Relaxed surfaces of CuLi7Co8O32C32 (P-43m)

Miller indices refer to the conventional cell with roughly a = 11.2 Å. A slab's termination, or an adsorbate's site, needn't be the most stable one. Unless it was free, the lattice is the bulk crystal's, which may come from another functional.

A (111) slab (64 C, 16 Co, 2 Cu, 14 Li and 64 O atoms), relaxed in r2SCAN with the first 68 atoms held:
160
Lattice="15.7614 0 0 7.8807 13.6498 0 0 0 28.2977" pbc="T T F"
C 3.902 2.253 11.434
C 11.86 2.253 11.434
C 7.881 9.145 11.434
C 15.761 9.1 11.515
Li 0 0 11.576
Li 7.881 0 11.576
Li 3.94 6.825 11.576
Li 11.821 6.825 11.576
Co 3.892 2.247 13.165
Co 11.87 2.247 13.165
Co 15.761 9.1 13.244
Co 7.881 9.156 13.165
O 0 0 13.509
O 7.881 0.004 13.505
O 3.944 6.823 13.505
O 11.818 6.823 13.505
C 3.902 0.617 13.747
C 11.86 0.617 13.747
C 2.485 3.07 13.747
C 5.304 3.062 13.741
C 10.458 3.062 13.741
C 13.276 3.07 13.747
C 7.881 7.525 13.741
C 6.464 9.962 13.747
C 9.297 9.962 13.747
C 15.761 7.464 13.81
C 14.345 9.918 13.81
C 17.178 9.918 13.81
O 6.255 3.612 14.13
O 9.506 3.612 14.13
O 14.215 3.63 14.143
O 17.308 3.63 14.143
O 7.881 6.427 14.13
O 10.252 10.495 14.143
O 21.271 10.495 14.143
O 11.798 13.174 14.143
O 19.725 13.174 14.143
O 15.761 6.362 14.181
O 13.391 10.469 14.181
O 18.132 10.469 14.181
C 0 0 14.672
C 7.881 0.003 14.668
C 3.943 6.823 14.668
C 11.818 6.823 14.668
Cu 7.881 4.55 14.793
Li 15.761 4.55 14.793
Li 11.821 11.375 14.793
Li 19.702 11.375 14.793
Co 0 0 16.405
Co 7.881 0.003 16.401
Co 3.943 6.823 16.401
Co 11.818 6.823 16.401
O 15.761 4.577 16.706
O 11.844 11.361 16.706
O 19.679 11.361 16.706
O 7.881 4.55 16.784
C 1.415 0.817 16.983
C 6.466 0.82 16.978
C 9.296 0.82 16.978
C 14.347 0.817 16.983
C 3.943 5.189 16.978
C 11.818 5.189 16.978
C 5.358 7.64 16.978
C 10.403 7.64 16.978
C 13.234 7.64 16.978
C 18.289 7.64 16.978
C 7.881 12.016 16.983
C 15.761 12.019 16.978
O 7.881 4.55 7.35
O 15.761 4.586 7.329
O 11.852 11.357 7.329
O 19.671 11.357 7.329
C 7.881 4.55 8.492
C 15.761 4.574 8.472
C 11.842 11.363 8.472
C 19.681 11.363 8.472
O 3.913 2.259 10.293
O 11.848 2.259 10.293
Co 7.881 4.55 10.271
Co 15.761 4.557 10.251
O 7.881 9.131 10.293
Co 11.827 11.371 10.251
Co 19.696 11.371 10.251
O 15.761 9.1 10.374
C 7.881 2.922 10.809
C 15.761 2.922 10.774
C 6.471 5.364 10.809
C 9.29 5.364 10.809
C 14.353 5.365 10.799
C 17.17 5.365 10.799
C 11.823 9.747 10.799
C 19.7 9.747 10.799
C 10.412 12.189 10.774
C 13.231 12.187 10.799
C 18.292 12.187 10.799
C 21.111 12.189 10.774
O 7.881 1.828 11.221
O 15.761 1.825 11.177
O 5.523 5.911 11.221
O 10.238 5.911 11.221
O 13.407 5.911 11.219
O 18.116 5.911 11.219
O 11.822 8.655 11.219
O 19.701 8.655 11.219
O 9.461 12.737 11.177
O 14.177 12.734 11.219
O 17.346 12.734 11.219
O 22.061 12.737 11.177
Li 3.907 2.256 16.288
Li 11.854 2.256 16.288
Li 7.881 9.138 16.288
Li 15.761 9.1 16.261
O 2.395 1.383 17.271
O 5.489 1.383 17.272
O 10.272 1.383 17.272
O 13.367 1.383 17.271
O 3.943 4.062 17.272
O 11.819 4.062 17.272
O 6.334 8.204 17.272
O 9.427 8.204 17.272
O 14.21 8.204 17.271
O 17.312 8.204 17.271
O 7.881 10.885 17.271
O 15.761 10.891 17.271
C 7.881 4.55 17.947
C 15.761 4.528 17.865
C 11.802 11.386 17.865
C 19.721 11.386 17.865
Li 7.881 0.037 19.361
Li 3.973 6.806 19.361
Li 11.789 6.806 19.361
Co 15.761 4.563 19.585
Co 11.833 11.368 19.585
Co 19.69 11.368 19.585
Co 7.881 4.55 19.662
C 14.317 5.416 19.996
C 17.206 5.416 19.996
C 11.848 9.691 19.996
C 19.674 9.691 19.996
C 13.293 12.193 19.996
C 18.23 12.193 19.996
C 7.881 2.88 20.11
C 6.435 5.385 20.11
C 9.327 5.385 20.11
O 13.319 5.988 20.168
O 18.204 5.988 20.168
O 11.846 8.541 20.168
O 19.677 8.541 20.168
O 14.288 12.771 20.168
O 17.235 12.771 20.168
O 7.881 1.726 20.268
C 15.761 2.986 20.276
O 5.435 5.962 20.268
O 10.326 5.962 20.268
C 10.467 12.157 20.276
C 21.056 12.157 20.276
Cu 0 0 20.534
O 15.761 1.915 20.75
O 9.539 12.692 20.75
O 21.984 12.692 20.75

A (110) slab (64 C, 16 Co, 2 Cu, 14 Li and 64 O atoms), relaxed in r2SCAN with the first 80 atoms held:
160
Lattice="11.145 0 0 0 15.7614 0 0 0 30.726" pbc="T T F"
O 1.112 3.944 11.805
O 6.666 3.917 11.812
O 1.112 11.818 11.805
O 6.666 11.844 11.812
C 1.812 0 11.926
C 7.36 0 11.969
C 1.822 7.881 12.018
C 7.36 7.881 11.963
Co 2.821 0 13.333
C 3.815 1.417 13.343
C 3.815 14.345 13.343
Co 8.361 0 13.384
C 9.361 1.415 13.384
O 4.479 2.371 13.358
O 10.033 2.364 13.385
Li 0 3.94 13.381
Li 5.572 3.94 13.381
O 4.479 5.51 13.404
O 10.033 5.516 13.378
C 3.815 6.464 13.42
C 9.361 6.466 13.378
Co 2.821 7.881 13.43
Co 8.361 7.881 13.378
C 3.815 9.297 13.42
C 9.361 9.296 13.378
O 10.033 10.245 13.378
O 4.479 10.252 13.404
Li 0 11.821 13.381
Li 5.572 11.821 13.381
O 4.479 13.391 13.358
O 10.033 13.397 13.385
C 9.361 14.347 13.384
C 1.822 0 14.745
C 7.36 0 14.799
C 1.812 7.881 14.836
C 7.36 7.881 14.794
O 1.112 3.937 14.957
O 6.666 3.964 14.951
O 1.112 11.824 14.957
O 6.666 11.798 14.951
O 1.149 0 15.696
O 6.689 0 15.749
O 6.688 7.881 15.743
O 1.126 7.881 15.775
C 1.784 3.937 15.907
C 7.33 3.979 15.905
C 1.784 11.824 15.907
C 7.33 11.782 15.905
Cu 0 0 17.322
Li 5.572 0 17.322
O 4.456 1.573 17.322
O 9.996 1.625 17.322
C 3.785 2.523 17.322
C 9.323 2.577 17.322
Co 2.784 3.937 17.322
Co 8.324 3.989 17.322
C 3.785 5.353 17.322
C 9.333 5.396 17.322
O 4.457 6.303 17.322
O 10.019 6.334 17.322
Li 0 7.881 17.322
Li 5.572 7.881 17.322
O 10.019 9.427 17.322
O 4.457 9.459 17.322
C 3.785 10.408 17.322
C 9.333 10.366 17.322
Co 2.784 11.824 17.322
Co 8.324 11.772 17.322
C 3.785 13.239 17.322
C 9.323 13.185 17.322
O 9.996 14.136 17.322
O 4.456 14.189 17.322
C 1.784 3.937 18.736
C 7.33 3.979 18.738
C 1.784 11.824 18.736
C 7.33 11.782 18.738
O 1.149 0 18.947
O 6.689 0 18.894
O 1.126 7.881 18.868
O 6.688 7.881 18.9
O 6.435 3.737 7.131
O 0.958 3.926 7.117
O 0.958 11.836 7.117
O 6.435 12.024 7.131
C 7.157 3.804 8.019
C 1.667 3.935 8.018
C 1.667 11.826 8.018
C 7.157 11.957 8.019
O 9.811 6.339 9.212
O 9.811 9.422 9.212
C 9.177 5.352 9.284
C 9.177 10.409 9.284
O 4.438 1.599 9.375
O 10.022 1.612 9.381
C 3.744 2.541 9.377
C 9.306 2.537 9.376
Co 2.747 3.941 9.423
Co 8.26 3.903 9.401
C 3.743 5.342 9.369
O 4.44 6.282 9.363
O 4.44 9.479 9.363
C 3.743 10.419 9.369
Co 2.747 11.82 9.423
Co 8.26 11.858 9.401
C 3.744 13.22 9.377
C 9.306 13.224 9.376
O 10.022 14.15 9.381
O 4.438 14.162 9.375
Li 5.337 0 9.694
Li 10.923 0 9.663
Li 5.35 7.881 9.664
Cu 10.714 7.881 10.013
C 1.763 3.944 10.836
C 7.301 3.909 10.833
C 1.763 11.818 10.836
C 7.301 11.852 10.833
O 1.131 0 10.982
O 6.689 0 11.017
O 6.69 7.881 11.011
O 1.143 7.881 11.065
O 1.113 3.939 19.689
O 6.664 3.967 19.694
O 1.113 11.822 19.689
O 6.664 11.794 19.694
C 1.758 7.881 19.849
C 1.794 0 19.923
C 7.345 0 19.859
C 7.331 7.881 19.873
Li 5.339 3.953 21.041
Li 10.917 3.951 21.02
Li 5.339 11.808 21.041
Li 10.917 11.81 21.02
Co 2.774 0 21.341
Co 8.336 0 21.27
C 9.331 1.401 21.319
O 10.024 2.345 21.328
C 3.716 6.481 21.343
C 9.304 6.481 21.346
Co 2.719 7.881 21.28
Co 8.306 7.881 21.295
C 3.716 9.28 21.343
C 9.304 9.28 21.346
O 10.024 13.417 21.328
C 9.331 14.36 21.319
C 3.77 1.401 21.389
O 4.463 2.344 21.392
O 4.412 5.541 21.357
O 10.002 5.542 21.351
O 4.412 10.221 21.357
O 10.002 10.22 21.351
O 4.463 13.417 21.392
C 3.77 14.36 21.389
C 1.692 0 22.743
C 7.261 0 22.678
C 1.621 7.881 22.67
C 7.219 7.881 22.693
O 0.982 0 23.644
O 6.557 0 23.583
O 0.903 7.881 23.564
O 6.506 7.881 23.591

A (100) slab (32 C, 8 Co, 1 Cu, 7 Li and 32 O atoms), relaxed in r2SCAN with the first 36 atoms held:
80
Lattice="11.145 0 0 0 11.145 0 0 0 25.285" pbc="T T F"
C 9.323 1.822 10.82
C 7.33 3.815 10.831
C 3.815 7.33 10.831
C 1.822 9.323 10.82
C 3.785 1.784 10.859
C 1.784 3.785 10.859
C 9.361 7.36 10.859
C 7.36 9.361 10.859
O 4.456 1.112 11.531
O 9.996 1.149 11.493
O 1.112 4.456 11.531
O 6.666 4.479 11.516
O 4.479 6.666 11.516
O 10.033 6.689 11.531
O 1.149 9.996 11.493
O 6.689 10.033 11.531
Cu 0 0 12.642
Li 5.572 0 12.642
Li 0 5.572 12.642
Li 5.572 5.572 12.642
O 1.149 1.149 13.792
O 6.689 1.112 13.754
O 4.479 4.479 13.769
O 10.033 4.456 13.754
O 1.112 6.689 13.754
O 6.666 6.666 13.769
O 4.456 10.033 13.754
O 9.996 9.996 13.792
C 7.36 1.784 14.426
C 9.361 3.785 14.426
C 1.784 7.36 14.426
C 3.785 9.361 14.426
C 1.822 1.822 14.465
C 3.815 3.815 14.454
C 7.33 7.33 14.454
C 9.323 9.323 14.465
O 4.473 4.075 7.941
O 10.062 9.655 7.946
O 6.96 0.735 8.344
O 10.39 4.157 8.309
O 1.429 6.265 8.332
O 4.858 9.69 8.296
O 0.999 0.823 8.529
Li 1.167 4.353 8.454
O 6.592 6.421 8.491
Li 6.767 9.955 8.455
C 3.778 3.563 8.7
C 9.365 9.146 8.705
C 7.445 1.643 8.895
C 9.486 3.68 8.873
C 1.933 7.158 8.891
C 3.97 9.194 8.869
C 1.69 1.589 9.035
C 7.278 7.179 9.014
Co 8.334 2.803 9.825
Co 2.83 8.307 9.825
Co 2.732 2.744 9.864
Co 8.314 8.326 9.863
Co 8.373 2.798 15.421
Co 2.792 8.379 15.421
Co 2.772 2.859 15.461
Co 8.272 8.363 15.461
C 1.737 4.01 16.306
C 7.231 9.515 16.296
C 9.524 1.92 16.37
C 7.469 3.936 16.363
C 3.921 7.486 16.382
C 1.904 9.539 16.352
C 3.822 2.045 16.626
C 9.315 7.542 16.627
Li 1.197 1.218 16.83
O 1.054 4.773 16.827
Li 6.715 6.738 16.845
O 6.541 10.278 16.807
O 10.422 1.439 16.941
O 6.958 4.82 16.93
O 1.417 10.44 16.912
O 4.8 6.982 16.963
O 4.52 1.544 17.388
O 10.005 7.028 17.388

A (100) slab (64 C, 16 Co, 2 Cu, 14 Li and 64 O atoms), relaxed in r2SCAN with the first 72 atoms held:
160
Lattice="11.145 0 0 0 22.29 0 0 0 25.285" pbc="T T F"
C 1.822 1.822 10.82
C 3.815 3.815 10.831
C 7.33 7.33 10.831
C 9.323 9.323 10.82
C 1.822 12.967 10.82
C 3.815 14.96 10.831
C 7.33 18.475 10.831
C 9.323 20.468 10.82
C 7.36 1.784 10.859
C 9.361 3.785 10.859
C 1.784 7.36 10.859
C 3.785 9.361 10.859
C 7.36 12.929 10.859
C 9.361 14.93 10.859
C 1.784 18.505 10.859
C 3.785 20.506 10.859
O 1.149 1.149 11.493
O 6.689 1.112 11.531
O 4.479 4.479 11.516
O 10.033 4.456 11.531
O 1.112 6.689 11.531
O 6.666 6.666 11.516
O 4.456 10.033 11.531
O 9.996 9.996 11.493
O 1.149 12.294 11.493
O 6.689 12.257 11.531
O 4.479 15.624 11.516
O 10.033 15.601 11.531
O 1.112 17.834 11.531
O 6.666 17.811 11.516
O 9.996 21.141 11.493
O 4.456 21.178 11.531
Cu 0 0 12.642
Li 5.572 0 12.642
Li 0 5.572 12.642
Li 5.572 5.572 12.642
Cu 0 11.145 12.642
Li 5.572 11.145 12.642
Li 0 16.717 12.642
Li 5.572 16.717 12.642
O 4.456 1.112 13.754
O 9.996 1.149 13.792
O 1.112 4.456 13.754
O 6.666 4.479 13.769
O 4.479 6.666 13.769
O 10.033 6.689 13.754
O 1.149 9.996 13.792
O 6.689 10.033 13.754
O 4.456 12.257 13.754
O 9.996 12.294 13.792
O 1.112 15.601 13.754
O 6.666 15.624 13.769
O 4.479 17.811 13.769
O 10.033 17.834 13.754
O 1.149 21.141 13.792
O 6.689 21.178 13.754
C 3.785 1.784 14.426
C 1.784 3.785 14.426
C 9.361 7.36 14.426
C 7.36 9.361 14.426
C 3.785 12.929 14.426
C 1.784 14.93 14.426
C 9.361 18.505 14.426
C 7.36 20.506 14.426
C 9.323 1.822 14.465
C 7.33 3.815 14.454
C 3.815 7.33 14.454
C 1.822 9.323 14.465
C 9.323 12.967 14.465
C 7.33 14.96 14.454
C 3.815 18.475 14.454
C 1.822 20.468 14.465
O 1.387 4.621 8.078
O 6.795 10.029 8.086
O 4.316 12.15 8.14
O 6.891 4.587 8.151
O 4.368 6.573 8.232
O 1.224 10.148 8.21
O 9.835 12.102 8.171
O 9.94 6.468 8.271
O 9.643 17.413 8.263
O 4.115 17.474 8.286
O 1.479 21.581 8.312
O 7.036 21.552 8.272
Li 1.294 1.203 8.418
Li 6.872 1.172 8.411
O 4.972 1.46 8.356
O 10.529 1.456 8.396
O 0.65 15.285 8.36
O 6.234 15.291 8.376
Li 9.883 15.515 8.41
Li 4.328 15.57 8.395
C 1.946 3.9 8.765
C 7.467 3.864 8.821
C 7.395 9.325 8.771
C 9.26 12.834 8.833
C 3.729 12.879 8.796
C 4.062 1.946 8.906
C 9.609 1.925 8.945
C 9.322 7.228 8.876
C 3.753 7.308 8.87
C 1.827 9.411 8.858
C 1.576 14.819 8.903
C 7.137 14.799 8.933
C 3.628 18.349 8.891
C 9.164 18.298 8.859
C 1.945 20.688 8.906
C 7.494 20.652 8.864
Co 2.858 2.782 9.811
Co 2.791 14.001 9.812
Co 8.323 19.469 9.811
Co 8.395 2.746 9.852
Co 8.341 8.309 9.859
Co 2.785 8.361 9.897
Co 8.332 13.962 9.851
Co 2.782 19.509 9.851
Co 2.813 2.817 15.434
Co 8.363 8.364 15.434
Co 2.75 13.891 15.433
Co 2.804 19.454 15.426
Co 8.36 19.506 15.388
Co 8.354 2.856 15.473
Co 2.822 8.324 15.474
Co 8.287 13.927 15.474
C 1.536 13.07 16.34
C 4.008 3.654 16.352
C 9.569 3.674 16.382
C 1.981 7.153 16.426
C 7.517 7.204 16.394
C 3.651 9.507 16.421
C 9.2 9.543 16.379
C 7.083 13.091 16.379
C 1.823 18.373 16.409
C 7.392 18.453 16.415
C 9.318 20.556 16.427
C 1.885 1.689 16.452
C 7.416 1.734 16.489
C 3.678 15.009 16.464
C 9.199 15.045 16.52
C 3.75 20.47 16.514
O 4.911 4.146 16.909
O 10.495 4.14 16.925
Li 1.262 4.37 16.875
Li 6.817 4.425 16.89
Li 4.273 12.317 16.874
Li 9.851 12.348 16.867
O 0.616 12.601 16.889
O 6.173 12.605 16.929
O 1.502 6.268 17.022
O 7.03 6.329 16.999
O 4.109 10.407 17.013
O 9.666 10.436 16.973
O 1.204 17.613 17.014
O 1.31 0.957 17.114
O 6.829 1.005 17.145
O 4.254 15.732 17.134
O 6.777 17.718 17.053
O 9.921 21.293 17.075
O 9.758 15.766 17.207
O 4.35 21.174 17.199
